Relaxed structures: amorphous La51Al34Zr15 oxide

A learned potential made each cell by melting and quenching, and DFT then relaxed it at 0 K.

A cell of the glass, with its volume free (Al13La19O60Zr6), relaxed in r2SCAN+rVV10:
98
Lattice="11.1462 0 0 0 11.1462 0 0 0 11.1462" pbc="T T T"
O 10.137 5.537 0.057
La 8.642 1.273 0.296
O 2.075 0.278 0.39
O 10.507 10.667 0.373
La 2.934 8.414 0.501
O 8.074 8.544 0.692
Zr 3.676 4.984 1.07
O 11.043 2.036 1.25
Al 0.583 0.409 1.301
La 4.32 0.881 1.424
O 7.403 5.61 1.43
O 4.666 9.753 1.403
Al 9.173 5.272 1.514
La 10.243 8.515 1.603
O 9.005 3.509 1.708
O 4.437 6.704 1.996
O 6.818 1.158 2.145
La 6.339 8.277 2.095
O 1.469 8.421 2.259
O 2.095 4.66 2.363
O 4.502 3.555 2.51
O 9.861 6.345 2.74
Al 10.232 2.742 2.802
O 8.941 10.115 2.896
O 0.632 0 2.978
La 6.79 3.369 3.11
Al 7.758 0.21 3.298
O 3.028 1.199 3.457
O 9.242 1.322 3.518
Zr 2.758 3.208 3.697
O 0.667 2.868 3.767
Al 1.54 8.917 3.921
Al 10.262 10.861 3.916
La 0.649 5.713 3.978
O 9.51 3.965 4.164
O 6.61 10.366 4.187
O 6.873 7.45 4.255
O 10.937 9.134 4.281
Al 1.546 0.638 4.513
La 4.52 6.483 4.646
O 2.072 7.438 4.774
O 2.359 10.184 4.827
O 5.776 2.133 4.997
O 3.024 4.634 5.026
O 6.372 4.717 5.02
La 4.622 0.104 5.224
La 8.392 5.851 5.158
O 11.059 0.475 5.335
O 4.822 8.703 5.583
Zr 6.899 8.938 5.748
O 2.218 1.862 5.816
La 10.368 2.648 5.894
O 10.339 7.116 5.878
Al 10.4 8.891 5.947
O 8.84 9.666 6.002
O 8.242 1.804 6.282
O 0.421 4.799 6.278
Zr 6.644 3.114 6.587
O 3.902 6.523 6.941
La 2.675 8.635 6.947
O 8.37 4.301 7.024
O 7.422 7.308 7.132
Al 0.014 6.265 7.159
O 0.355 9.199 7.249
O 6.34 10.294 7.152
La 2.658 4.575 7.314
O 3.538 11.028 7.282
Al 2.478 1.256 7.471
La 8.328 0.193 7.862
O 5.321 4.294 7.915
O 1.435 6.626 8.126
O 6.229 1.854 8.173
O 1.098 0.941 8.488
O 3.259 2.529 8.465
O 10.027 6.309 8.484
Al 8.53 7.209 8.541
La 5.461 6.632 8.579
O 8.874 8.825 9.091
La 5.005 10.592 9.115
La 9.2 4.049 9.189
O 0.584 4.229 9.219
O 9.51 1.776 9.378
O 2.91 9.163 9.351
La 0.478 10.001 9.428
Zr 5.149 3.017 9.587
O 7.637 6.085 9.634
O 6.015 8.529 9.879
Zr 0.599 6.176 10.069
O 7.466 10.898 10.107
La 1.459 2.418 10.302
Al 7.622 9.167 10.29
O 5.074 1.214 10.506
O 7.13 3.476 10.531
O 5.165 5.246 10.622
O 0.502 8.073 10.777
Al 6.878 5.184 10.971
O 2.399 6.039 10.99
O 3.518 3.233 11.096

A cell of the glass, with its volume free (Al13La21O63Zr6), relaxed in r2SCAN+rVV10:
103
Lattice="11.3549 0 0 0 11.3549 0 0 0 11.3549" pbc="T T T"
O 2.846 2.288 0.141
O 10.978 7.725 0.075
O 9.209 0.635 0.324
Zr 3.616 6.897 0.301
O 6.588 2.536 0.473
Zr 4.759 1.587 0.576
O 4.433 4.974 0.75
Zr 9.021 8.215 0.868
O 8.969 3.581 1.073
O 3.8 8.749 1.226
O 7.334 9.403 1.306
La 2.068 4.137 1.526
O 11.281 5.003 1.6
La 1.113 8.836 1.577
O 4.814 11.204 1.559
O 0.171 2.263 1.723
Al 7.502 3.066 1.899
O 2.4 6.597 1.939
Al 10.387 3.581 2.093
O 8.928 6.607 2.169
O 10.163 9.425 2.174
Al 4.913 4.378 2.318
Zr 5.56 9.235 2.347
O 6.673 4.593 2.362
La 8.582 11.214 2.446
O 4.663 2.625 2.471
Al 7.461 6.086 2.914
O 6.129 7.275 2.931
O 1.468 11.124 2.861
Al 0.636 1.312 3.14
O 7.798 2.028 3.238
O 3.924 4.885 3.66
O 10.48 0.71 3.845
O 1.918 2.376 3.81
O 10.279 3.847 3.805
O 6.816 10.269 3.809
La 3.587 0.323 3.856
O 0.929 8.075 3.858
La 10.464 6.203 3.993
O 4.232 9.259 4.039
La 2.938 6.991 4.222
O 8.022 5.842 4.555
La 0.017 10.028 4.759
La 5.342 3.156 5.093
O 8.98 9.042 5.099
La 9.287 2.269 5.285
O 1.197 5.472 5.342
La 6.405 7.373 5.373
Al 7.603 10.19 5.398
Zr 1.779 3.501 5.571
O 2.18 11.101 5.749
O 4.978 0.676 5.851
O 0.336 2.294 6.109
O 5.557 5.219 6.222
O 10.822 7.253 6.245
O 8.359 0.147 6.26
O 7.182 2.806 6.255
O 3.467 3.051 6.482
O 4.095 7.411 6.477
O 6.508 9.391 6.498
Al 9.393 8.179 6.603
La 4.065 9.777 6.693
O 11.13 11.045 6.893
O 10.204 4.563 7.027
Al 0.217 5.76 7.003
O 8.094 7.157 7.089
Al 1.416 0.138 7.343
La 7.765 4.819 7.37
Al 4.705 6.097 7.516
O 1.331 4.326 7.661
Al 9.527 11.277 7.734
La 6.25 1.025 7.809
O 9.456 1.883 7.856
O 9.43 9.374 7.869
Zr 11.201 2.923 8.052
O 2.194 10.175 8.304
O 1.488 1.554 8.494
O 6.121 6.399 8.515
O 3.524 5.529 8.638
O 0.476 6.57 8.63
O 5.229 9.909 8.715
O 5.868 3.249 8.868
La 3.434 3.137 8.98
La 7.18 8.548 8.956
O 7.983 0.04 9.09
Al 2.033 6.144 9.341
La 0.204 9.007 9.332
O 10.569 11.279 9.428
O 8.49 4.544 9.568
O 4.644 0.969 10.009
O 10.88 3.074 10.076
O 2.483 7.714 10.141
La 8.452 2.412 10.182
Al 9.118 10.906 10.338
La 3.722 10.021 10.359
O 9.034 9.233 10.462
La 6.45 5.376 10.6
O 1.926 5.118 10.749
La 10.387 5.493 10.788
O 8.259 6.785 10.914
O 5.371 7.441 10.904
La 0.672 1.117 10.961
O 1.381 10.287 11.078

A cell of the glass, with its volume free (Al14La20O63Zr6), relaxed in r2SCAN+rVV10:
103
Lattice="11.4369 0 0 0 11.4369 0 0 0 11.4369" pbc="T T T"
Zr 0.38 0.361 0.122
O 11.179 5.731 0.08
O 6.063 5.787 0.207
La 7.944 10.517 0.177
O 2.294 1.111 0.281
La 4.53 0.74 0.587
Al 5.025 9.106 0.742
O 3.135 9.766 0.795
O 7.412 3.772 0.913
Al 5.694 4.234 1.018
La 2.045 6.57 0.97
Al 7.805 2.1 1.099
O 1.763 4.182 1.208
O 6.674 8.37 1.199
O 4.245 7.587 1.419
La 10.803 3.839 1.512
Al 5.834 6.842 1.552
O 9.24 7.082 1.84
O 9.32 1.79 1.944
O 6.556 1.21 1.999
O 5.17 10.261 2.098
O 0.034 11.385 2.207
O 8.925 10.25 2.277
O 4.599 4.55 2.37
O 1.603 8.269 2.85
Zr 3.314 9.48 2.876
Al 9.649 0.377 3.001
O 3.076 1.761 3.021
Zr 2.704 3.76 2.971
O 6.654 6.31 3.014
La 10.586 8.751 2.977
Al 8.455 6.248 3.206
O 9.312 4.731 3.275
O 0.672 3.05 3.389
O 2.324 5.788 3.374
La 6.919 9.287 3.523
Zr 1.133 1.012 3.749
Al 6.654 0.959 3.741
O 4.609 8.41 4.047
O 8.185 0.26 4.107
O 2.51 10.765 4.149
Al 1.535 7.079 4.204
O 10.616 0.974 4.437
O 8.524 7.579 4.377
O 6.285 2.428 4.588
La 4.831 5.802 4.57
O 11.293 7.031 4.608
O 5.644 11.148 4.567
La 9.862 3.302 5.038
O 3.419 3.887 4.997
O 10.149 9.55 5.101
La 4.089 1.456 5.232
O 1.757 1.551 5.585
O 2.483 7.471 5.602
Zr 9.811 7.637 6.053
Al 6.796 2.857 6.211
La 4.258 9.25 6.223
O 6.402 4.566 6.28
La 8.809 11.1 6.338
O 8.407 2.242 6.558
O 9.314 5.667 6.553
O 5.435 7.153 6.562
O 11.179 3.075 6.808
La 1.825 3.849 6.932
Al 1.629 7.698 7.119
O 3.786 11.423 7.139
O 5.738 1.993 7.329
La 1.349 0.207 7.446
O 8.77 8.841 7.389
Al 5.894 5.716 7.486
O 11.373 7.69 7.481
O 2.21 9.287 7.564
O 6.278 10.53 7.626
O 10.38 0.067 7.946
O 2.091 6.248 8.021
Al 5.219 0.452 8.054
Al 8.751 5.481 8.186
O 2.167 2.158 8.353
O 4.63 4.927 8.448
O 7.182 6.213 8.574
La 10.222 2.434 8.796
La 6.63 8.566 8.788
O 8.526 3.951 9.049
O 0.517 4.196 9.121
Al 3.558 6.172 9.071
O 4.293 7.753 9.119
La 10.502 9.318 9.221
O 9.821 6.419 9.263
La 6.309 2.983 9.612
Zr 0.365 6.118 9.575
O 4.94 0.997 9.685
O 1.044 10.91 9.798
La 2.896 9.497 9.913
O 1.073 7.958 10.313
O 8.416 8.639 10.312
O 2.658 5.583 10.45
La 2.305 3.138 10.496
O 5.472 9.868 10.682
O 7.664 1.407 10.907
O 11.278 2.209 11.069
O 10.138 10.738 11.065
La 8.502 6.439 11.241
O 4.796 3.117 11.424

A cell of the glass, with its volume free (Al13La19O60Zr6), relaxed in r2SCAN+rVV10:
98
Lattice="11.231 0 0 0 11.231 0 0 0 11.231" pbc="T T T"
O 5.103 0.171 0.079
La 11.105 5.09 0.231
O 9.243 6.433 0.319
O 4.197 5.121 0.448
La 0.862 1.468 0.622
O 8.871 9.283 0.818
Al 8.902 3.005 1.12
O 0.442 8.563 1.105
O 7.875 1.605 1.405
O 3.686 8.711 1.43
O 4.879 2.632 1.465
O 10.591 3.101 1.499
Al 4.561 0.921 1.58
O 6.505 6.976 1.594
Al 10.387 9.485 1.768
O 7.96 4.319 1.887
O 10.586 -0.001 2.124
O 2.947 0.664 2.201
La 2.246 6.938 2.171
La 7.584 10.667 2.429
O 0.165 5.664 2.552
O 5.551 0.424 2.943
La 9.137 6.332 2.863
La 6.448 2.913 3.151
O 9.855 8.726 3.327
Zr 5.866 6.989 3.475
O 1.06 1.892 3.594
Al 10.84 0.781 3.732
Al 2.767 1.527 3.731
O 1.569 8.44 3.836
O 6.237 9.02 3.773
La 3.828 9.734 3.81
O 3.964 7.357 3.895
O 5.577 4.965 4.129
O 4.024 2.686 4.185
O 2.533 5.043 4.289
Al 0.017 8.962 4.418
O 8.478 11.042 4.364
La 0.237 4.015 4.456
O 7.536 6.818 4.638
O 9.91 1.945 4.703
O 9.435 4.93 4.695
O 0.173 10.672 4.712
Al 4.054 4.338 4.779
O 3.104 0.459 5.082
O 7.017 2.497 5.445
La 8.088 8.973 5.547
La 2.171 6.955 5.683
O 10.921 7.993 5.832
Zr 8.52 1.133 5.981
La 7.809 4.896 6.232
La 4.911 1.47 6.332
O 3.187 9.289 6.274
O 6.786 11.013 6.423
O 4.377 3.96 6.545
O 0.916 5.124 6.652
La 1.263 11.208 6.715
O 4.255 6.677 6.833
O 9.462 10.726 6.991
O 8.36 7.315 7.293
O 0.054 2.122 7.426
Al 4.707 5.257 7.734
La 10.667 6.765 7.744
O 2.961 1.317 7.891
O 8.283 1.996 7.92
Zr 3.813 8.38 7.921
O 6.017 8.764 7.86
O 9.497 4.687 7.987
La 1.921 3.468 8.116
Al 6.5 10.468 8.07
O 6.358 5.674 8.225
O 1.932 7.629 8.211
Al 6.98 7.345 8.364
O 5.447 0.559 8.583
O 0.522 10.229 8.575
Zr 9.943 2.854 8.784
Zr 9.798 10.506 8.939
O 3.564 4.877 9.004
O 7.706 10.435 9.335
O 3.728 9.761 9.427
O 10.093 8.472 9.625
Zr 3.606 0.573 9.724
O 4.421 7.289 9.836
O 0.41 3.464 9.902
O 9.97 0.968 10.017
O 7.355 7.578 10.069
La 7.189 1.487 10.19
O 5.839 3.35 10.243
La 1.466 8.892 10.298
Al 3.411 5.968 10.358
O 3.074 2.395 10.634
O 8.75 3.465 10.623
O 1.933 11.176 10.678
Al 8.906 8.005 10.835
La 6.974 5.304 11.029
O 1.818 6.376 10.976
Al 4.379 3.43 11.223
La 5.334 8.84 11.227

A cell of the glass, with its volume free (Al14La20O61Zr5), relaxed in r2SCAN+rVV10:
100
Lattice="11.2809 0 0 0 11.2809 0 0 0 11.2809" pbc="T T T"
O 0.726 5.374 0
O 8.735 3.321 0.064
O 3.09 0.249 0.372
La 5.994 7.496 0.404
O 1.778 8.713 0.409
La 9.733 10.252 0.379
La 11.097 3.227 0.462
La 3.993 3.305 0.764
O 10.099 7.903 0.847
O 5.73 1.74 0.947
Al 8.139 4.675 1.104
O 7.731 8.984 1.638
Zr 3.12 9.868 1.603
La 0.838 6.914 1.763
O 9.611 5.305 1.955
O 8.23 0.793 2.061
Al 6.905 1.972 2.229
O 7.119 6.164 2.302
O 4.927 9.184 2.312
O 7.407 3.652 2.384
Zr 8.796 7.416 2.403
O 10.483 10.696 2.699
O 10.81 2.228 2.771
O 2.457 3.087 2.787
O 4.834 4.189 2.874
O 2.13 8.61 2.98
Al 9.666 0.899 3.073
O 2.721 11.161 3.1
Al 6.301 5.022 3.44
La 6.834 10.193 3.505
O 2.571 6.009 3.621
O 10.492 7.492 3.575
Al 0.993 2.679 3.7
Al 3.312 4.439 3.691
O 6.213 1.429 3.794
La 9.465 4.123 4.056
O 0.441 4.252 4.189
La 0.862 10.098 4.237
La 3.955 1.32 4.334
La 4.025 7.983 4.305
O 7.998 8.166 4.258
O 5.479 6.289 4.5
O 9.044 1.325 4.701
O 7.338 4.456 4.82
O 1.37 1.523 4.956
O 5.039 10.247 4.993
O 3.4 3.712 5.283
Zr 9.648 8.086 5.471
La 1.116 5.908 5.601
O 10.002 10.107 5.58
O 9.652 5.946 5.831
O 0.441 8.132 5.836
Al 9.456 0.37 6.143
La 7.032 2.441 6.136
La 6.951 6.372 6.36
O 1.839 10.65 6.467
Al 1.254 0.978 6.625
O 3.569 8.275 6.602
O 4.782 1.55 6.653
Al 4.025 4.283 6.808
O 5.776 4.315 6.897
O 10.799 1.088 6.992
O 9.279 3.267 7.146
O 0.325 4.263 7.086
O 2.985 5.681 7.116
O 8.391 8.322 7.107
La 4.199 10.434 7.231
O 8.167 0.326 7.312
Al 9.88 5.087 7.431
Al 11.039 2.728 7.721
Al 3.751 7.088 7.853
La 0.597 8.916 8.002
O 1.518 1.9 8.097
O 5.399 6.734 8.242
Al 4.705 2.137 8.328
O 8.332 5.493 8.286
O 10.996 6.417 8.277
O 3.835 3.643 8.477
Zr 7.954 9.729 8.6
O 5.99 10.153 8.575
O 6.364 2.388 8.918
O 2.587 7.439 9.145
La 1.627 4.81 9.203
O 3.994 0.876 9.253
O 10.009 9.314 9.308
O 2.154 10.146 9.262
La 8.642 2.009 9.444
O 10.766 3.267 9.387
La 6.202 4.837 9.362
La 9.411 6.915 9.968
Zr 1.913 0.894 10.099
O 7.513 8.372 10.066
Al 2.754 8.797 10.243
O 8.04 11.19 10.223
La 5.582 11.193 10.666
O 0.019 0.775 10.849
O 2.051 2.844 10.78
O 4.316 9.104 10.973
O 7.642 5.789 11.098
O 4.758 5.278 11.157

A cell of the glass, with its volume free (Al13La21O63Zr6), relaxed in r2SCAN+rVV10:
103
Lattice="11.4418 0 0 0 11.4418 0 0 0 11.4418" pbc="T T T"
O 2.001 2.185 0.022
O 8.429 9.057 0.097
La 5.945 4.274 0.238
O 4.741 2.22 0.359
O 6.254 7.333 0.377
O 2.643 8.288 0.391
O 0.037 4.338 0.569
La 0.512 6.957 0.562
Zr 8.452 7.236 0.848
O 8.211 5.113 0.877
O 5.991 10.205 1.042
O 0.994 10.575 1.052
La 7.153 0.859 1.243
Al 11.027 2.751 1.266
La 2.367 4.053 1.301
O 3.93 5.75 1.389
Al 6.072 8.573 1.648
La 3.006 0.859 1.71
O 10.14 7.671 1.872
O 9.451 2.737 2.056
O 9.213 11.249 2.055
O 6.743 3.211 2.187
Al 8.317 4.049 2.28
O 0.648 2.152 2.572
O 7.481 8.02 2.647
Al 1.235 9.798 2.585
O 1.282 8.045 2.799
Al 4.336 6.495 2.946
O 4.87 8.159 2.866
O 1.234 5.051 3.031
O 3.363 2.769 3.184
O 2.68 10.535 3.246
O 6.165 0.521 3.381
La 9.306 9.191 3.457
La 10.235 1.061 3.729
O 5.486 5.426 3.727
Al 1.44 6.583 3.743
O 8.638 4.884 3.755
O 11.43 10.307 3.788
La 5.384 3.166 4.174
O 3.138 6.612 4.331
La 4.764 10.21 4.271
O 7.678 2.315 4.719
La 1.488 3.35 4.817
Al 7.106 0.68 4.908
La 6.929 6.884 4.966
O 8.553 11.112 4.98
Al 8.58 3.726 5.081
O 0.49 6.821 5.158
O 10.206 3.101 5.396
La 1.297 9.019 5.386
O 9.076 7.988 5.527
O 5.83 8.859 5.813
O 5.627 0.616 5.874
Al 3.606 6.04 5.997
O 3.331 4.297 6.104
O 3.232 9.867 6.068
O 7.873 4.919 6.162
O 0.993 1.451 6.261
La 10.236 5.876 6.301
O 5.218 6.349 6.61
O 0.585 4.285 6.909
O 2.723 7.211 7.078
La 9.338 10.072 7.105
Zr 4.522 8.664 7.348
Zr 10.912 2.454 7.363
O 0.477 9.453 7.385
Al 5.832 0.576 7.679
O 6.575 2.31 7.677
La 2.378 0.011 7.776
O 7.447 11.218 7.9
O 9.913 0.79 8.025
O 4.724 10.634 8.026
La 6.557 4.643 8.088
O 9.243 3.301 8.239
O 10.75 6.977 8.22
La 2.5 4.101 8.492
Zr 1.164 7.796 8.606
Zr 8.06 1.578 8.949
O 3.418 1.875 8.864
O 8.253 5.928 8.943
O 8.746 8.898 8.929
O 5.485 8.088 8.994
O 2.796 9.053 9.045
O 0.568 2.794 9.078
Al 9.313 7.292 9.219
O 5.925 0.826 9.636
O 4.608 4.845 9.718
O 1.821 6.198 9.796
O 0.978 11.431 9.775
La 6.709 9.88 9.97
Al 4.368 1.319 10.281
O 7.535 3.188 10.308
La 9.621 4.333 10.325
O 0.387 8.692 10.313
Al 0.776 1.629 10.366
O 8.317 0.317 10.592
La 4.127 7.046 10.553
O 9.878 6.719 10.81
Zr 2.123 9.905 10.819
O 3.575 11.303 10.989
La 10.169 10.616 11.236
O 10.735 1.708 11.311
